Relaxed structures: PtSTe on HfNBr

In the stack, the two sheets are strained by up to about 3% to share a cell.

The stack (Br26Hf26N26Pt12S12Te12), relaxed in r2SCAN+rVV10:
114
Lattice="13.0009 0 0 -6.5004 11.2591 0 0 0 26.9139" pbc="T T F"
Br 2 0.577 7.002
Br 11.501 1.443 7.002
Br 8 2.31 7.002
Br 4.5 3.176 7.002
Br 1.001 4.041 7.001
Br -2.5 4.908 7.001
Br 7 5.774 7.002
Br 3.5 6.64 7.001
Br 0 7.506 7.002
Br -3.501 8.372 7.001
Br 6 9.239 7.002
Br 2.5 10.105 7.001
Br -1 10.971 7.001
Hf 0 0 8.971
Hf 9.501 0.866 8.97
Hf 6 1.732 8.971
Hf 2.5 2.598 8.97
Hf -1 3.465 8.97
Hf 8.501 4.331 8.971
Hf 5 5.197 8.971
Hf 1.5 6.063 8.971
Hf -2 6.929 8.971
Hf 7.5 7.795 8.97
Hf 4 8.661 8.97
Hf 0.5 9.527 8.971
Hf -3 10.393 8.97
N 7.5 0.289 9.403
N 4 1.155 9.404
N 0.499 2.021 9.403
N 10.001 2.887 9.404
N 6.5 3.753 9.403
N 3 4.619 9.403
N -0.501 5.485 9.404
N 9.001 6.351 9.403
N 5.5 7.217 9.404
N 2 8.083 9.404
N -1.5 8.95 9.404
N -5 9.816 9.403
N 4.5 10.681 9.403
N 0 0 11.126
N 9.501 0.866 11.124
N 6 1.732 11.124
N 2.499 2.599 11.124
N -1 3.465 11.125
N 8.501 4.331 11.124
N 4.999 5.197 11.125
N 1.499 6.063 11.125
N -2 6.93 11.125
N 7.501 7.795 11.125
N 4 8.66 11.125
N 0.501 9.526 11.125
N -3 10.393 11.125
Hf 7.5 0.289 11.551
Hf 4 1.155 11.552
Hf 0.5 2.021 11.553
Hf 10 2.887 11.551
Hf 6.5 3.753 11.55
Hf 3 4.619 11.552
Hf -0.5 5.485 11.553
Hf 9.001 6.351 11.552
Hf 5.5 7.217 11.552
Hf 2 8.083 11.553
Hf -1.5 8.95 11.552
Hf -5 9.816 11.553
Hf 4.5 10.682 11.553
Br 2.001 0.575 13.531
Br 11.501 1.448 13.529
Br 8.001 2.312 13.516
Br 4.499 3.17 13.521
Br 0.999 4.04 13.532
Br -2.503 4.913 13.527
Br 6.995 5.774 13.523
Br 3.498 6.637 13.531
Br 0.001 7.507 13.533
Br -3.502 8.373 13.532
Br 6 9.239 13.533
Br 2.505 10.107 13.528
Br -0.995 10.968 13.524
Te 4.64 0.172 17.261
Te 11.143 0.167 17.258
Te 1.392 2.048 17.256
Te 7.893 2.044 17.268
Te -1.854 3.92 17.259
Te 4.644 3.928 17.263
Te 1.394 5.801 17.255
Te 7.899 5.8 17.262
Te -1.856 7.675 17.256
Te 4.644 7.676 17.257
Te -5.106 9.553 17.255
Te 1.39 9.55 17.258
Pt 0.31 0.17 18.704
Pt 6.81 0.169 18.708
Pt 3.56 2.047 18.706
Pt 10.062 2.045 18.706
Pt 0.312 3.923 18.704
Pt 6.811 3.924 18.707
Pt -2.939 5.799 18.706
Pt 3.56 5.801 18.706
Pt 0.31 7.675 18.705
Pt 6.811 7.676 18.704
Pt -2.94 9.552 18.704
Pt 3.561 9.552 18.704
S 2.476 0.17 19.915
S 8.976 0.169 19.916
S -0.772 2.046 19.914
S 5.728 2.046 19.915
S 2.478 3.924 19.914
S 8.98 3.923 19.914
S -0.773 5.799 19.916
S 5.726 5.8 19.916
S -4.022 7.675 19.914
S 2.477 7.676 19.915
S -0.773 9.552 19.914
S 5.728 9.553 19.913
